Relaxed structures from a DFT study of the CsCl-type RhAl(110) / about 10 Å of melt-quenched TiN / CsCl-type RhAl(110) junction

They can include metastable forms and reference structures, such as a clean host or a free molecule. Learned potentials proposed many of the starting structures, and made any amorphous part.

The stack (60 Al, 34 N, 60 Rh and 34 Ti atoms), relaxed in r2SCAN under constraints:
188
Lattice="8.9357 0 0 2.9786 8.4246 0 0 0 43" pbc="T T F"
Al 1.489 0 6.5
Al 4.468 0 6.5
Al 7.446 0 6.5
Rh 2.979 2.106 6.5
Rh 5.957 2.106 6.5
Rh 8.936 2.106 6.5
Al 1.489 4.212 6.5
Al 4.468 4.212 6.5
Al 7.446 4.212 6.5
Rh 2.979 6.318 6.5
Rh 5.957 6.318 6.5
Rh 8.936 6.318 6.5
Rh 0 0 8.606
Rh 2.979 0 8.606
Rh 5.957 0 8.606
Al 1.489 2.106 8.606
Al 4.468 2.106 8.606
Al 7.446 2.106 8.606
Rh 2.979 4.212 8.606
Rh 5.957 4.212 8.606
Rh 8.936 4.212 8.606
Al 4.468 6.318 8.606
Al 7.446 6.318 8.606
Al 10.425 6.318 8.606
Al 1.487 0.003 10.694
Rh 2.967 2.117 10.709
Rh 5.95 2.097 10.703
Rh 8.942 2.105 10.705
Al 1.502 4.211 10.721
Al 4.462 4.215 10.696
Al 7.441 4.212 10.702
Rh 2.983 6.319 10.732
Rh 5.957 6.333 10.702
Rh 8.946 6.295 10.7
Al 7.443 8.419 10.679
Al 10.43 8.416 10.686
Rh 5.943 4.223 12.75
Rh 8.934 8.373 12.739
Rh 2.973 0.013 12.777
Rh 8.936 0.008 12.813
Al 4.402 2.114 12.805
Al 7.469 2.103 12.778
Rh 2.99 4.2 12.847
Rh 8.946 4.212 12.808
Al 4.499 6.3 12.839
Al 7.474 6.305 12.828
Al 1.479 2.121 12.89
Al 10.427 6.296 12.878
Rh 5.939 2.086 14.698
Al 4.484 0.029 14.841
Al 7.383 4.233 14.847
Al 10.375 8.359 14.843
Rh 3.089 6.23 14.918
Rh 6.041 6.317 14.896
Al 4.503 8.387 14.86
Rh 2.9 2.102 15.022
Rh 8.841 2.159 14.973
Al 1.519 4.25 14.957
Rh 8.926 6.282 15.066
Al 4.608 4.111 15.291
N 3.719 7.588 16.457
Ti 6.7 1.412 16.968
N 2.571 1.676 17.12
N 8.418 2.488 17.105
N 4.8 4.085 17.225
Ti 0.738 0.963 17.329
Ti 4.804 6.133 17.336
Ti 10.917 6.967 17.422
Ti 8.749 4.366 17.538
Ti 7.78 7.323 17.455
Ti 2.893 3.513 17.652
N 5.145 0.696 18.083
N 7.905 0.305 18.299
N 3.181 5.869 18.427
N 9.155 6.543 18.543
N 6.092 7.164 18.454
Ti 3.199 0.817 18.836
Ti 5.494 3.23 18.837
N 10.141 3.93 18.812
N 7.488 4.212 18.996
Ti 8.281 2.289 19.261
N 1.163 1.203 19.351
N 3.611 2.814 19.426
Ti 6.545 0.036 19.55
Ti 3.288 5.142 20.136
Ti 9.083 5.299 20.077
N 6.446 1.973 20.345
Ti 1.788 2.78 20.338
Ti 5.987 6.537 20.358
N 5.21 4.582 20.46
Ti 0.935 0.073 20.959
Ti 6.98 3.901 21.002
N 3.079 0.25 21.139
Ti 4.513 1.808 21.198
N 8.92 3.216 21.243
N 10.8 8.242 21.227
N 10.59 5.544 21.321
N 4.238 6.564 21.257
N 7.593 5.993 21.468
N 3.176 3.058 22.031
Ti 7.214 1.44 22.287
Ti 9.29 7.059 22.255
N 5.513 0.528 22.483
Ti 4.59 4.603 22.512
Ti 2.78 6.866 22.589
N 6.187 3.433 22.823
Ti 1.589 4.138 22.81
Ti 6.866 7.72 22.836
N 0.83 0.149 23.036
Ti 2.308 1.41 22.998
Ti 7.498 4.989 23.342
N 2.878 5.281 23.791
N 5.72 5.98 23.923
N 10.458 7.635 24.033
N 8.258 6.75 24.103
N 3.663 0.699 24.277
N 1.561 2.58 24.348
N 7.546 1.735 24.383
Ti 5.787 0.283 24.585
Ti 8.871 0.372 24.736
Ti 6.071 3.076 24.773
Ti 10.08 6.011 24.951
Ti 4.192 5.628 25.17
Ti 8.876 3.043 25.264
Ti 3.203 2.171 25.444
N 4.347 3.75 25.41
N 7.372 4.331 25.372
Ti 7.001 6.233 25.506
Al 4.336 4.028 27.438
Al 7.263 4.086 27.426
Rh 2.811 6.252 27.403
Rh 5.814 1.923 27.528
Rh 8.835 1.996 27.533
Rh 8.792 6.259 27.524
Al 4.332 8.314 27.484
Al 7.271 8.343 27.549
Al 10.279 8.332 27.503
Al 10.316 4.144 27.567
Rh 5.731 6.226 27.634
Rh 2.787 1.967 27.751
Al 7.276 1.984 29.592
Rh 8.765 4.105 29.645
Al 7.285 6.204 29.64
Al 10.279 6.206 29.615
Al 1.282 1.987 29.705
Al 4.358 1.978 29.657
Rh 2.826 4.124 29.676
Rh 5.794 4.091 29.653
Al 4.264 6.21 29.655
Rh 5.785 8.294 29.741
Rh 8.779 8.285 29.7
Rh 11.747 8.301 29.675
Rh 2.818 2.004 31.767
Rh 5.801 1.988 31.766
Rh 8.759 1.994 31.765
Al 4.312 4.094 31.767
Al 7.278 4.094 31.757
Al 10.259 4.099 31.76
Rh 2.811 6.199 31.773
Rh 5.792 6.183 31.771
Rh 8.773 6.188 31.763
Al 4.299 8.305 31.782
Al 7.283 8.302 31.777
Al 10.263 8.302 31.769
Al 1.324 1.986 33.865
Al 4.303 1.986 33.865
Al 7.282 1.986 33.865
Rh 2.814 4.092 33.865
Rh 5.792 4.092 33.865
Rh 8.771 4.092 33.865
Al 4.303 6.199 33.865
Al 7.282 6.199 33.865
Al 10.26 6.199 33.865
Rh 5.792 8.305 33.865
Rh 8.771 8.305 33.865
Rh 11.749 8.305 33.865
Rh 2.814 1.986 35.971
Rh 5.792 1.986 35.971
Rh 8.771 1.986 35.971
Al 4.303 4.092 35.971
Al 7.282 4.092 35.971
Al 10.26 4.092 35.971
Rh 2.814 6.199 35.971
Rh 5.792 6.199 35.971
Rh 8.771 6.199 35.971
Al 4.303 8.305 35.971
Al 7.282 8.305 35.971
Al 10.26 8.305 35.971

The stack (60 Al, 34 N, 60 Rh and 34 Ti atoms), relaxed in r2SCAN under constraints:
188
Lattice="8.9357 0 0 2.9786 8.4246 0 0 0 43" pbc="T T F"
Al 1.489 0 6.5
Al 4.468 0 6.5
Al 7.446 0 6.5
Rh 2.979 2.106 6.5
Rh 5.957 2.106 6.5
Rh 8.936 2.106 6.5
Al 1.489 4.212 6.5
Al 4.468 4.212 6.5
Al 7.446 4.212 6.5
Rh 2.979 6.318 6.5
Rh 5.957 6.318 6.5
Rh 8.936 6.318 6.5
Rh 0 0 8.606
Rh 2.979 0 8.606
Rh 5.957 0 8.606
Al 1.489 2.106 8.606
Al 4.468 2.106 8.606
Al 7.446 2.106 8.606
Rh 2.979 4.212 8.606
Rh 5.957 4.212 8.606
Rh 8.936 4.212 8.606
Al 4.468 6.318 8.606
Al 7.446 6.318 8.606
Al 10.425 6.318 8.606
Rh 2.971 2.1 10.716
Rh 5.943 2.099 10.697
Rh 8.941 2.094 10.707
Al 1.503 4.213 10.691
Al 4.442 4.22 10.68
Al 7.455 4.219 10.674
Rh 2.983 6.323 10.72
Rh 5.955 6.333 10.704
Rh 8.948 6.318 10.716
Al 4.469 8.418 10.708
Al 7.448 8.418 10.702
Al 10.434 8.415 10.706
Al 7.398 2.095 12.746
Rh 5.931 4.245 12.713
Al 4.438 2.107 12.83
Rh 2.974 4.214 12.806
Rh 8.956 4.212 12.76
Al 7.471 6.336 12.82
Rh 2.996 8.402 12.844
Rh 5.965 8.423 12.813
Rh 8.95 8.404 12.808
Al 1.496 2.103 12.862
Al 4.464 6.325 12.891
Al 10.456 6.294 12.887
Al 7.39 4.251 14.674
Rh 8.789 2.154 14.801
Al 4.492 0.064 14.92
Rh 5.952 2.12 14.865
Al 4.558 4.161 14.881
Al 10.515 8.269 14.921
Rh 2.925 2.135 14.979
Rh 6.06 6.346 14.996
Rh 8.93 6.325 15.021
Al 4.535 8.403 15.03
Al 10.302 4.197 15.081
Rh 3.049 6.132 15.064
N 8.297 0.759 16.472
Ti 0.958 2.11 17.006
Ti 6.466 1.14 17.113
Ti 7.906 3.955 17.161
N 3.084 6.221 17.203
N 10.064 4.031 17.296
Ti 7.7 6.771 17.302
Ti 3.187 4.07 17.354
Ti 5.017 6.228 17.378
Ti 3.19 0.649 17.471
Ti 10.159 5.967 17.727
Ti 3.136 8.133 18.002
N 4.957 0.121 18.252
N 6.56 2.611 18.393
N 3.2 2.317 18.581
N 8.33 5.481 18.743
N 5.066 7.827 18.7
N 9.339 1.702 18.791
N 4.828 4.943 18.794
N 10.574 7.642 19.177
Ti 5.006 1.798 19.432
Ti 9.494 3.696 19.378
Ti 6.713 4.353 19.544
Ti 8.807 7.457 19.812
Ti 1.906 1.16 20.021
Ti 7.745 1.438 19.96
Ti 3.448 4.067 19.957
Ti 5.023 6.551 20.238
N 1.802 3.154 20.818
N 7.945 3.341 20.833
N 6.04 0.781 20.934
N 3.406 5.658 21.058
N 4.53 2.977 21.166
N 6.443 5.568 21.178
N 8.967 0.678 21.28
Ti 11.196 7.087 21.256
N 5.862 8.367 21.41
N 9.32 6.524 21.583
Ti 8.255 5.016 22.013
Ti 9.327 2.608 22.1
Ti 4.522 1.225 22.244
Ti 2.947 3.557 22.494
Ti 5.688 4.026 22.498
Ti 1.281 0.114 22.685
Ti 6.483 6.964 22.72
Ti 7.403 1.017 22.823
N 11.374 7.397 23.292
N 6.03 2.311 23.439
N 9.919 4.097 23.407
Ti 9.322 7.209 23.525
N 7.721 8.141 23.579
N 4.206 4.565 23.738
N 7.066 5.162 23.702
N 3.212 1.96 23.778
N 9.108 1.425 23.87
N 5.178 7.417 24.104
Ti 2.474 5.594 24.286
Ti 1.469 2.496 24.766
Ti 4.789 2.772 24.845
Ti 8.6 4.683 24.869
Ti 3.483 0.359 25.021
Ti 5.253 5.639 24.969
N 9.609 6.225 25.179
Ti 3.434 8.211 25.199
N 3.431 6.273 25.677
N 1.844 1.02 26.016
N 4.82 1.353 26.138
N 9.315 3.335 26.143
Al 9.504 6.408 27.094
Al 9.479 1.908 27.396
Al 6.466 2.006 27.357
Rh 5.135 4.199 27.421
Al 3.546 2.134 27.487
Rh 1.977 4.149 27.458
Rh 8.056 4.23 27.534
Al 3.522 6.208 27.508
Al 6.59 6.236 27.514
Rh 5.061 8.229 27.63
Rh 7.97 8.316 27.61
Rh 10.971 8.399 27.628
Al 3.549 4.14 29.507
Rh 2.042 2.021 29.59
Rh 5.033 2.051 29.617
Rh 8.008 2.07 29.621
Al 6.515 4.141 29.564
Al 9.513 4.138 29.58
Rh 5.025 6.241 29.642
Rh 8.019 6.248 29.624
Rh 10.975 6.226 29.587
Al 3.525 8.348 29.62
Al 6.532 8.35 29.642
Al 9.485 8.353 29.617
Al 3.537 2.043 31.695
Al 6.524 2.049 31.702
Al 9.491 2.045 31.693
Rh 2.056 4.135 31.695
Rh 5.024 4.148 31.699
Rh 8.01 4.157 31.709
Al 3.526 6.24 31.693
Al 6.525 6.246 31.702
Al 9.504 6.241 31.701
Rh 10.982 8.348 31.703
Rh 5.024 8.359 31.722
Rh 8.012 8.357 31.72
Rh 2.05 2.041 33.801
Rh 5.029 2.041 33.801
Rh 8.007 2.041 33.801
Al 3.54 4.147 33.801
Al 6.518 4.147 33.801
Al 9.497 4.147 33.801
Rh 5.029 6.253 33.801
Rh 8.007 6.253 33.801
Rh 10.986 6.253 33.801
Al 3.54 8.359 33.801
Al 6.518 8.359 33.801
Al 9.497 8.359 33.801
Al 3.54 2.041 35.907
Al 6.518 2.041 35.907
Al 9.497 2.041 35.907
Rh 2.05 4.147 35.907
Rh 5.029 4.147 35.907
Rh 8.007 4.147 35.907
Al 3.54 6.253 35.907
Al 6.518 6.253 35.907
Al 9.497 6.253 35.907
Rh 5.029 8.359 35.907
Rh 8.007 8.359 35.907
Rh 10.986 8.359 35.907

The stack (60 Al, 34 N, 60 Rh and 34 Ti atoms), relaxed in r2SCAN under constraints:
188
Lattice="8.9357 0 0 2.9786 8.4246 0 0 0 43" pbc="T T F"
Al 1.489 0 6.5
Al 4.468 0 6.5
Al 7.446 0 6.5
Rh 2.979 2.106 6.5
Rh 5.957 2.106 6.5
Rh 8.936 2.106 6.5
Al 1.489 4.212 6.5
Al 4.468 4.212 6.5
Al 7.446 4.212 6.5
Rh 2.979 6.318 6.5
Rh 5.957 6.318 6.5
Rh 8.936 6.318 6.5
Rh 0 0 8.606
Rh 2.979 0 8.606
Rh 5.957 0 8.606
Al 1.489 2.106 8.606
Al 4.468 2.106 8.606
Al 7.446 2.106 8.606
Rh 2.979 4.212 8.606
Rh 5.957 4.212 8.606
Rh 8.936 4.212 8.606
Al 4.468 6.318 8.606
Al 7.446 6.318 8.606
Al 10.425 6.318 8.606
Al 1.482 0.003 10.704
Al 4.482 0.001 10.715
Al 7.434 0.008 10.711
Rh 2.98 2.093 10.704
Rh 5.958 2.099 10.715
Rh 8.918 2.119 10.691
Al 4.467 4.207 10.689
Al 7.434 4.215 10.708
Al 10.423 4.214 10.692
Rh 2.971 6.33 10.699
Rh 5.964 6.313 10.694
Rh 8.929 6.331 10.713
Rh 2.978 4.199 12.74
Rh 8.908 0.032 12.781
Al 1.404 2.109 12.774
Al 4.51 2.103 12.842
Rh 5.944 4.205 12.791
Rh 8.918 4.226 12.786
Al 4.491 6.316 12.772
Al 10.378 6.327 12.81
Rh 5.969 8.397 12.766
Rh 5.967 0.008 12.861
Al 7.462 2.116 12.888
Al 7.457 6.339 12.875
Rh 2.901 2.055 14.727
Rh 2.969 6.327 14.732
Al 4.464 8.405 14.848
Al 1.529 4.228 14.899
Al 7.427 4.324 14.856
Rh 5.916 6.282 14.916
Rh 6.026 2.092 14.974
Al 4.323 4.237 15.046
Rh 8.969 6.285 15.021
Al 7.483 8.376 15.03
Rh 8.992 2.163 15.05
Al 10.526 8.419 15.204
N 7.407 3.284 16.425
Ti 3.788 1.991 16.88
N 4.364 0.128 17.001
N 4.031 3.989 16.957
Ti 2.781 6.617 17.128
N 10.942 8.408 17.189
Ti 6.324 6.99 17.333
Ti 5.858 4.228 17.444
Ti 8.702 4.881 17.387
Ti 0.944 0.829 17.723
Ti 9.028 8.002 17.725
Ti 7.503 1.973 17.901
N 4.462 7.375 17.948
N 10.592 5.185 18
N 2.544 1.995 18.321
Ti 3.099 3.961 18.721
N 8.279 6.504 18.654
N 7.48 3.747 18.921
N 6.087 0.997 19.16
N 8.921 1.407 19.43
N 4.966 4.723 19.365
Ti 6.996 5.453 19.737
Ti 4.599 6.733 19.83
Ti 10.018 5.703 19.864
Ti 5.695 2.865 19.983
Ti 4.357 0.318 20.086
Ti 1.877 1.721 20.184
N 1.789 3.886 20.267
N 2.471 6.919 20.407
Ti 7.54 0.471 20.592
Ti 8.66 3.223 20.599
N 3.969 2.14 20.852
N 5.203 8.386 21.001
N 8.423 5.225 21.26
N 6.823 2.525 21.531
N 8.283 8.114 21.658
N 0.931 2.346 22.068
Ti 2.57 3.413 22.09
N 5.103 5.721 22.061
Ti 3.231 6.729 22.268
Ti 6.266 7.292 22.295
Ti 5.177 1.655 22.544
Ti 7.004 4.562 22.548
N 8.468 0.048 22.679
Ti 9.021 6.597 22.675
Ti 1.501 0.718 22.934
Ti 7.977 1.941 23.005
N 2.215 5.124 22.966
N 4.155 3 23.645
N 7.344 6.425 23.693
Ti 4.35 4.93 23.766
N 3.226 0.322 23.982
N 8.025 3.704 23.951
N 6.458 1.112 24.093
N 3.551 6.694 24.603
Ti 11.085 8.193 24.769
Ti 1.941 5.345 24.932
N 9.57 6.809 24.928
Ti 3.145 1.999 25.047
Ti 6.025 2.995 25.042
Ti 8.131 8.316 24.999
Ti 5.472 7.074 25.073
N 5.726 5.01 25.169
Ti 7.768 5.286 25.249
Ti 9.044 2.748 25.401
N 1.916 3.444 25.794
N 4.791 1.744 26.078
N 7.5 3.476 26.326
Rh 5.59 4.934 27.367
Al 10.085 6.85 27.376
Rh 8.713 0.493 27.469
Rh 2.716 0.383 27.56
Rh 5.651 0.481 27.612
Rh 2.613 4.696 27.567
Al 4.074 6.821 27.562
Al 7.23 6.839 27.558
Al 1.392 2.49 27.672
Al 4.262 2.683 27.676
Rh 8.662 4.694 27.673
Al 7.248 2.414 27.783
Al 1.24 0.428 29.632
Al 7.232 0.423 29.638
Al 4.23 4.694 29.605
Al 7.157 4.681 29.648
Al 4.208 0.44 29.667
Rh 2.765 2.55 29.721
Rh 5.721 2.575 29.719
Rh 8.724 2.556 29.749
Al 10.189 4.671 29.683
Rh 2.719 6.763 29.678
Rh 5.712 6.754 29.697
Rh 8.706 6.78 29.677
Rh 2.732 0.441 31.78
Rh 5.715 0.44 31.78
Rh 8.692 0.435 31.779
Al 1.254 2.552 31.818
Al 4.228 2.552 31.817
Al 7.209 2.553 31.809
Rh 2.739 4.662 31.779
Rh 5.708 4.657 31.785
Rh 8.688 4.673 31.782
Al 4.22 6.762 31.783
Al 7.201 6.766 31.783
Al 10.179 6.766 31.796
Al 1.242 0.446 33.886
Al 4.221 0.446 33.886
Al 7.2 0.446 33.886
Rh 2.732 2.552 33.886
Rh 5.71 2.552 33.886
Rh 8.689 2.552 33.886
Al 4.221 4.658 33.886
Al 7.2 4.658 33.886
Al 10.178 4.658 33.886
Rh 2.732 6.764 33.886
Rh 5.71 6.764 33.886
Rh 8.689 6.764 33.886
Rh 2.732 0.446 35.992
Rh 5.71 0.446 35.992
Rh 8.689 0.446 35.992
Al 1.242 2.552 35.992
Al 4.221 2.552 35.992
Al 7.2 2.552 35.992
Rh 2.732 4.658 35.992
Rh 5.71 4.658 35.992
Rh 8.689 4.658 35.992
Al 4.221 6.764 35.992
Al 7.2 6.764 35.992
Al 10.178 6.764 35.992

One of the parted halves (30 Al and 30 Rh atoms), relaxed in r2SCAN with the first 24 atoms held:
60
Lattice="8.9357 0 0 2.9786 8.4246 0 0 0 43" pbc="T T F"
Al 1.489 0 6.5
Al 4.468 0 6.5
Al 7.446 0 6.5
Rh 2.979 2.106 6.5
Rh 5.957 2.106 6.5
Rh 8.936 2.106 6.5
Al 1.489 4.212 6.5
Al 4.468 4.212 6.5
Al 7.446 4.212 6.5
Rh 2.979 6.318 6.5
Rh 5.957 6.318 6.5
Rh 8.936 6.318 6.5
Rh 0 0 8.606
Rh 2.979 0 8.606
Rh 5.957 0 8.606
Al 1.489 2.106 8.606
Al 4.468 2.106 8.606
Al 7.446 2.106 8.606
Rh 2.979 4.212 8.606
Rh 5.957 4.212 8.606
Rh 8.936 4.212 8.606
Al 4.468 6.318 8.606
Al 7.446 6.318 8.606
Al 10.425 6.318 8.606
Rh 2.978 2.105 10.7
Rh 5.957 2.105 10.7
Rh 8.936 2.104 10.7
Al 1.488 4.211 10.708
Al 4.468 4.211 10.709
Al 7.446 4.211 10.708
Rh 2.978 6.317 10.701
Rh 5.957 6.317 10.7
Rh 8.935 6.317 10.7
Al 4.468 8.423 10.708
Al 7.446 8.423 10.708
Al 10.425 8.423 10.709
Al 1.489 2.103 12.838
Al 4.467 2.103 12.837
Al 7.446 2.103 12.838
Rh 2.978 4.21 12.772
Rh 5.956 4.21 12.772
Rh 8.935 4.209 12.772
Al 4.468 6.316 12.838
Al 7.446 6.316 12.838
Al 10.424 6.316 12.837
Rh 2.978 8.422 12.772
Rh 5.957 8.422 12.772
Rh 8.935 8.422 12.772
Rh 2.978 2.104 14.824
Rh 5.957 2.104 14.824
Rh 8.935 2.103 14.825
Rh 2.978 6.315 14.824
Rh 5.956 6.315 14.825
Rh 8.935 6.315 14.825
Al 1.488 4.209 14.994
Al 4.467 4.209 14.992
Al 7.447 4.209 14.995
Al 4.468 8.421 14.994
Al 7.446 8.421 14.994
Al 10.424 8.421 14.993

One of the parted halves (30 Al, 34 N, 30 Rh and 34 Ti atoms), relaxed in r2SCAN with the first 24 atoms held:
128
Lattice="8.9357 0 0 2.9786 8.4246 0 0 0 43" pbc="T T F"
Al 1.324 1.986 33.865
Al 4.303 1.986 33.865
Al 7.282 1.986 33.865
Rh 2.814 4.092 33.865
Rh 5.792 4.092 33.865
Rh 8.771 4.092 33.865
Al 4.303 6.199 33.865
Al 7.282 6.199 33.865
Al 10.26 6.199 33.865
Rh 5.792 8.305 33.865
Rh 8.771 8.305 33.865
Rh 11.749 8.305 33.865
Rh 2.814 1.986 35.971
Rh 5.792 1.986 35.971
Rh 8.771 1.986 35.971
Al 4.303 4.092 35.971
Al 7.282 4.092 35.971
Al 10.26 4.092 35.971
Rh 2.814 6.199 35.971
Rh 5.792 6.199 35.971
Rh 8.771 6.199 35.971
Al 4.303 8.305 35.971
Al 7.282 8.305 35.971
Al 10.26 8.305 35.971
N 3.655 7.418 16.542
Ti 6.748 1.382 17.021
N 8.474 2.437 16.96
N 2.552 1.684 17.074
Ti 0.816 0.888 17.215
N 4.804 4.096 17.221
Ti 4.663 6.073 17.473
Ti 10.98 6.952 17.496
Ti 8.836 4.234 17.562
Ti 2.997 3.415 17.697
Ti 7.881 7.197 17.665
N 5.181 0.605 17.937
N 7.859 0.329 18.218
N 6.098 7.072 18.441
N 3.167 5.865 18.564
Ti 3.163 0.733 18.749
Ti 5.6 3.297 18.798
N 9.202 6.577 18.786
N 10.224 3.875 18.855
N 7.559 4.168 18.957
Ti 8.316 2.211 19.179
N 1.144 1.064 19.251
N 3.701 2.681 19.361
Ti 6.574 0.075 19.605
Ti 9.148 5.137 20.153
N 6.467 1.971 20.319
Ti 1.83 2.594 20.346
Ti 3.245 4.934 20.278
N 5.27 4.556 20.387
Ti 5.987 6.465 20.375
Ti 3.912 8.407 20.921
Ti 7.025 3.875 21.003
N 3.038 0.33 21.101
Ti 4.527 1.83 21.145
N 8.954 3.141 21.213
N 10.794 8.203 21.208
N 4.269 6.484 21.341
N 10.564 5.588 21.386
N 7.617 5.994 21.465
N 3.158 3.147 21.914
Ti 7.247 1.439 22.275
Ti 9.285 7.048 22.293
N 5.528 0.524 22.436
Ti 4.604 4.672 22.523
Ti 2.776 6.846 22.617
N 6.203 3.444 22.815
Ti 1.597 4.127 22.796
Ti 6.884 7.771 22.789
N 0.812 0.16 23.015
Ti 2.282 1.411 22.963
Ti 7.476 5.012 23.347
N 2.866 5.257 23.826
N 5.7 5.964 23.954
N 10.447 7.635 24.036
N 8.237 6.77 24.113
N 3.675 0.748 24.223
N 1.567 2.593 24.324
N 7.545 1.739 24.372
Ti 5.784 0.301 24.573
Ti 8.865 0.371 24.729
Ti 6.077 3.092 24.762
Ti 10.062 6.015 24.973
Ti 4.175 5.628 25.193
Ti 8.882 3.04 25.256
Ti 3.203 2.182 25.426
N 4.358 3.743 25.433
N 7.394 4.34 25.37
Ti 6.98 6.245 25.504
Al 4.336 4.023 27.447
Al 7.27 4.09 27.42
Rh 2.807 6.251 27.416
Rh 5.818 1.925 27.527
Rh 8.835 1.994 27.526
Rh 8.793 6.262 27.53
Al 4.331 8.311 27.48
Al 7.273 8.345 27.546
Al 10.278 8.333 27.503
Al 10.316 4.142 27.563
Rh 5.732 6.225 27.641
Rh 2.785 1.962 27.742
Al 7.277 1.984 29.591
Rh 8.765 4.104 29.644
Al 7.285 6.205 29.642
Al 10.278 6.207 29.618
Al 1.283 1.987 29.701
Al 4.356 1.978 29.653
Rh 2.826 4.123 29.675
Rh 5.795 4.09 29.653
Al 4.264 6.21 29.658
Rh 5.785 8.295 29.742
Rh 8.778 8.287 29.701
Rh 11.747 8.302 29.676
Rh 2.818 2.005 31.767
Rh 5.801 1.988 31.766
Rh 8.759 1.994 31.764
Al 4.313 4.094 31.767
Al 7.278 4.093 31.757
Al 10.258 4.098 31.76
Rh 2.81 6.199 31.774
Rh 5.792 6.183 31.772
Rh 8.773 6.188 31.764
Al 4.299 8.305 31.781
Al 7.283 8.302 31.777
Al 10.263 8.303 31.769

One of the parted halves (30 Al, 34 N, 30 Rh and 34 Ti atoms), relaxed in r2SCAN with the first 24 atoms held:
128
Lattice="8.9357 0 0 2.9786 8.4246 0 0 0 43" pbc="T T F"
Al 1.489 0 6.5
Al 4.468 0 6.5
Al 7.446 0 6.5
Rh 2.979 2.106 6.5
Rh 5.957 2.106 6.5
Rh 8.936 2.106 6.5
Al 1.489 4.212 6.5
Al 4.468 4.212 6.5
Al 7.446 4.212 6.5
Rh 2.979 6.318 6.5
Rh 5.957 6.318 6.5
Rh 8.936 6.318 6.5
Rh 0 0 8.606
Rh 2.979 0 8.606
Rh 5.957 0 8.606
Al 1.489 2.106 8.606
Al 4.468 2.106 8.606
Al 7.446 2.106 8.606
Rh 2.979 4.212 8.606
Rh 5.957 4.212 8.606
Rh 8.936 4.212 8.606
Al 4.468 6.318 8.606
Al 7.446 6.318 8.606
Al 10.425 6.318 8.606
Rh 2.97 2.102 10.716
Rh 5.944 2.101 10.696
Rh 8.941 2.096 10.708
Al 1.503 4.215 10.691
Al 4.441 4.222 10.68
Al 7.455 4.221 10.674
Rh 2.983 6.326 10.721
Rh 5.955 6.335 10.704
Rh 8.948 6.32 10.716
Al 4.469 8.42 10.708
Al 7.448 8.42 10.702
Al 10.434 8.417 10.707
Al 7.402 2.098 12.747
Rh 5.931 4.248 12.711
Rh 2.986 0.002 12.814
Al 4.435 2.111 12.827
Rh 2.973 4.219 12.806
Rh 8.956 4.214 12.759
Al 7.471 6.339 12.82
Rh 2.996 8.406 12.848
Rh 8.95 8.408 12.807
Al 1.495 2.106 12.864
Al 4.465 6.328 12.892
Al 10.455 6.299 12.888
Al 7.39 4.254 14.671
Rh 8.79 2.161 14.809
Al 4.492 0.068 14.916
Rh 5.949 2.126 14.857
Al 4.557 4.167 14.88
Al 10.514 8.275 14.928
Rh 2.923 2.141 14.981
Rh 6.061 6.349 14.998
Rh 8.929 6.33 15.019
Al 4.534 8.411 15.031
Al 10.304 4.205 15.078
Rh 3.049 6.142 15.063
N 8.301 0.767 16.484
Ti 0.964 2.13 17.021
Ti 6.479 1.186 17.1
Ti 7.914 3.99 17.161
N 3.089 6.248 17.2
N 10.064 4.049 17.305
Ti 7.709 6.798 17.304
Ti 3.189 4.098 17.355
Ti 5.023 6.255 17.378
Ti 3.194 0.667 17.462
Ti 10.168 5.983 17.733
Ti 3.136 8.154 18.021
N 4.979 0.157 18.238
N 6.567 2.657 18.386
N 3.181 2.339 18.587
N 8.341 5.509 18.745
N 5.072 7.859 18.701
N 9.326 1.729 18.807
N 4.821 4.968 18.797
N 10.602 7.627 19.212
Ti 5.006 1.837 19.405
Ti 9.489 3.734 19.399
Ti 6.718 4.396 19.53
Ti 8.825 7.483 19.813
Ti 1.919 1.213 20.005
Ti 7.742 1.502 19.985
Ti 3.433 4.104 19.962
Ti 5.029 6.584 20.237
N 1.798 3.203 20.846
N 6.019 0.811 20.888
N 7.943 3.374 20.854
N 3.45 5.653 21.116
N 4.489 3.01 21.161
N 6.472 5.641 21.16
N 8.939 0.718 21.305
Ti 11.22 7.084 21.284
N 2.925 0.035 21.396
N 9.34 6.558 21.595
Ti 8.244 5.056 22.03
Ti 4.587 1.298 22.216
Ti 9.356 2.661 22.156
Ti 5.641 4.163 22.414
Ti 2.948 3.657 22.547
Ti 1.302 0.152 22.635
Ti 6.552 7.061 22.707
Ti 7.474 1.059 22.875
N 6.095 2.402 23.296
N 11.416 7.379 23.325
N 9.953 4.141 23.447
Ti 9.363 7.25 23.537
N 7.774 8.239 23.569
N 7.061 5.227 23.706
N 3.257 2.101 23.811
N 4.179 4.662 23.792
N 9.182 1.406 23.889
N 5.227 7.483 24.06
Ti 2.48 5.73 24.551
Ti 4.931 2.834 24.762
Ti 8.67 4.764 24.882
Ti 5.271 5.751 24.875
Ti 1.362 2.504 25.003
Ti 3.577 0.583 25.061
N 9.684 6.304 25.162
Ti 3.719 8.171 25.207
N 3.696 6.327 25.853
N 1.884 0.908 26.023
N 4.834 1.53 25.957
N 9.191 3.474 26.028
